Relaxed structures: Sr4MoVO8

One point defect at a time was put into Sr4MoVO8: O vacancy (next to 1 Mo); Sr vacancy (site 1 of 2); Sr interstitial. The perfect cell has 28 atoms. Its lattice was held, and the atoms relaxed.

Sr4MoVO8 (Cmmm), spin-polarized, relaxed in r2SCAN:
{"group": "Cmmm", "cell": {"a": 5.472, "b": 12.763, "c": 5.469}, "sites": [["Mo", "2c", 0, 0.5, 0.5], ["O", "4i", 0, 0.1596, 0], ["O", "4j", 0, 0.339, 0.5], ["O", "8o", 0.2489, 0, 0.2491], ["Sr", "4i", 0, 0.3517, 0], ["Sr", "4j", 0, 0.1463, 0.5], ["V", "2a", 0, 0, 0]]}

Sr4MoVO8 (Cmmm), spin-polarized, relaxed in PBEsol (doubtful):
{"group": "Cmmm", "cell": {"a": 5.435, "b": 12.639, "c": 5.433}, "sites": [["Mo", "2c", 0, 0.5, 0.5], ["O", "4i", 0, 0.1601, 0], ["O", "4j", 0, 0.3387, 0.5], ["O", "8o", 0.2468, 0, 0.2469], ["Sr", "4i", 0, 0.3523, 0], ["Sr", "4j", 0, 0.1457, 0.5], ["V", "2a", 0, 0, 0]]}

A neutral O vacancy (next to 1 Mo) in Sr4MoVO8 (Cmmm), 28-atom cell, spin-polarized, relaxed in r2SCAN:
27
Lattice="-2.7359 -6.3813 0 -5.4718 0 -5.4694 5.4718 0 -5.4694" pbc="T T T"
Mo -0.011 -6.351 -8.204
Sr -2.744 -4.531 -8.204
O 0.045 -4.292 -8.204
O -2.727 -2.081 -8.204
Sr -0.093 -1.837 -8.204
O -4.092 -6.36 -6.825
O 1.366 -0.048 -6.843
Sr -2.732 -1.871 -5.557
Sr -5.47 -4.484 -5.475
Sr 0.001 -4.484 -5.464
O -2.729 -4.339 -5.459
O 2.743 -4.339 -5.48
O -5.477 -2.027 -5.464
O -0.005 -2.027 -5.475
V -5.473 -0.019 -5.467
V -0.001 -0.019 -5.472
Sr 2.74 -1.871 -5.382
O -1.382 -6.375 -4.113
O 1.38 -6.36 -4.114
O -4.106 -0.048 -4.096
O -1.371 -0.041 -4.1
Mo 0.001 -6.341 -2.735
Sr -2.739 -4.6 -2.735
O -0.017 -4.275 -2.735
Sr 0.079 -1.842 -2.735
O -1.382 -6.375 -1.357
O -1.371 -0.041 -1.369

A neutral O vacancy (next to 1 Mo) in Sr4MoVO8 (Cmmm), 28-atom cell, spin-polarized, relaxed in PBEsol (doubtful):
27
Lattice="-2.7177 -6.3194 0 -5.4355 0 -5.4331 5.4355 0 -5.4331" pbc="T T T"
Sr -2.689 -4.486 -8.15
O 0.016 -4.236 -8.15
O -2.717 -2.032 -8.15
Sr -0.077 -1.821 -8.15
O -4.052 -6.302 -6.765
O 1.339 -0.037 -6.773
Sr 0 -4.441 -5.459
Sr -2.718 -1.858 -5.507
Sr -5.436 -4.441 -5.407
O -2.716 -4.28 -5.429
O 2.72 -4.28 -5.437
O -5.435 -2.018 -5.434
O 0.001 -2.018 -5.433
Sr 2.717 -1.858 -5.36
V -5.437 -0.021 -5.432
V -0.002 -0.021 -5.434
O -1.386 -6.306 -4.097
O 1.383 -6.302 -4.101
O -4.096 -0.037 -4.093
O -1.34 -0.042 -4.09
Mo 0.003 -6.272 -2.717
Sr -2.751 -4.531 -2.717
O -0.002 -4.26 -2.717
Sr 0.074 -1.835 -2.717
Mo -2.723 -0.034 -2.717
O -1.386 -6.306 -1.337
O -1.34 -0.042 -1.343

A neutral Sr vacancy (site 1 of 2) in Sr4MoVO8 (Cmmm), 28-atom cell, spin-polarized, relaxed in r2SCAN:
27
Lattice="-2.7359 -6.3813 0 -5.4718 0 -5.4694 5.4718 0 -5.4694" pbc="T T T"
O 1.345 -0.007 -9.564
O -2.758 -1.992 -8.368
O 0.001 -4.349 -8.254
Sr 0.015 -1.862 -8.295
Sr -2.739 -4.498 -8.204
Mo -2.735 -0.055 -8.154
O -1.347 -6.326 -6.87
O -1.365 -0.048 -6.879
O 1.367 -6.32 -6.849
O -2.785 -4.62 -5.469
Sr -5.472 -4.497 -5.469
Sr 0.013 -4.492 -5.469
O 2.739 -4.366 -5.469
O -5.659 -1.976 -5.469
O 0.181 -1.9 -5.469
Sr 2.771 -1.852 -5.469
V -0.004 -0.055 -5.469
V -5.445 -0.015 -5.469
O -1.347 -6.326 -4.069
O 1.367 -6.32 -4.09
O -1.365 -0.048 -4.06
Mo -2.735 -0.055 -2.785
Sr -2.739 -4.498 -2.735
O 0.001 -4.349 -2.685
O -2.758 -1.992 -2.571
Sr 0.015 -1.862 -2.644
O 1.345 -0.007 -1.375

A neutral Sr vacancy (site 1 of 2) in Sr4MoVO8 (Cmmm), 28-atom cell, spin-polarized, relaxed in PBEsol (doubtful):
27
Lattice="-2.7177 -6.3194 0 -5.4355 0 -5.4331 5.4355 0 -5.4331" pbc="T T T"
O 1.326 -0.014 -9.52
O -2.72 -1.979 -8.304
O 0.006 -4.306 -8.202
Sr 0.009 -1.838 -8.226
Sr -2.721 -4.457 -8.137
Mo -2.72 -0.05 -8.103
O -1.356 -6.274 -6.818
O 1.369 -6.25 -6.793
O -1.35 -0.053 -6.802
O -2.744 -4.543 -5.433
Sr -5.437 -4.445 -5.433
Sr -0.001 -4.443 -5.433
O 2.733 -4.308 -5.433
O -5.628 -1.97 -5.433
O 0.186 -1.915 -5.433
Sr 2.744 -1.836 -5.433
V -0.03 -0.053 -5.433
V -5.407 -0.007 -5.433
O 1.369 -6.25 -4.073
O -1.35 -0.053 -4.064
O -1.356 -6.274 -4.048
Mo -2.72 -0.05 -2.763
Sr -2.721 -4.457 -2.729
O 0.006 -4.306 -2.664
O -2.72 -1.979 -2.562
Sr 0.009 -1.838 -2.641
O 1.326 -0.014 -1.346

A neutral Sr interstitial in Sr4MoVO8 (Cmmm), 28-atom cell, spin-polarized, relaxed in r2SCAN:
{"group": "C2", "cell": {"a": 10.944, "b": 10.939, "c": 6.943, "beta": 113.21}, "sites": [["Mo", "4c", 0.2484, 0.2477, 0.9763], ["O", "4c", 0.0844, 0.4994, 0.3206], ["O", "4c", 0.0997, 0.9945, 0.3383], ["O", "4c", 0.1081, 0.1243, 0.9425], ["O", "4c", 0.1178, 0.3765, 0.9759], ["O", "4c", 0.1215, 0.8772, 0.9931], ["O", "4c", 0.1232, 0.6231, 0.0015], ["O", "4c", 0.1745, 0.746, 0.6889], ["O", "4c", 0.1786, 0.2587, 0.6514], ["Sr", "2b", 0, 0.1235, 0.5], ["Sr", "4c", 0.0705, 0.7526, 0.2938], ["Sr", "4c", 0.0924, 0.2697, 0.2619], ["Sr", "4c", 0.1768, 0.5018, 0.6999], ["Sr", "4c", 0.2076, 0.9762, 0.7394], ["V", "2a", 0, 0.001, 0], ["V", "2a", 0, 0.5044, 0]]}

A neutral Sr interstitial in Sr4MoVO8 (Cmmm), 28-atom cell, spin-polarized, relaxed in PBEsol (doubtful):
{"group": "C2", "cell": {"a": 10.871, "b": 10.866, "c": 6.879, "beta": 113.27}, "sites": [["Mo", "4c", 0.2499, 0.2474, 0.9729], ["O", "4c", 0.0856, 0.498, 0.3179], ["O", "4c", 0.0963, 0.995, 0.3402], ["O", "4c", 0.1118, 0.1233, 0.9571], ["O", "4c", 0.1188, 0.3769, 0.9734], ["O", "4c", 0.1215, 0.8774, 0.0014], ["O", "4c", 0.1228, 0.6231, 0.0056], ["O", "4c", 0.1706, 0.7465, 0.6869], ["O", "4c", 0.1797, 0.261, 0.6454], ["Sr", "2b", 0, 0.1288, 0.5], ["Sr", "4c", 0.0705, 0.754, 0.2958], ["Sr", "4c", 0.0953, 0.2668, 0.257], ["Sr", "4c", 0.1786, 0.5013, 0.698], ["Sr", "4c", 0.2036, 0.9747, 0.7402], ["V", "2a", 0, 0.5056, 0], ["V", "2a", 0, 0.9997, 0]]}
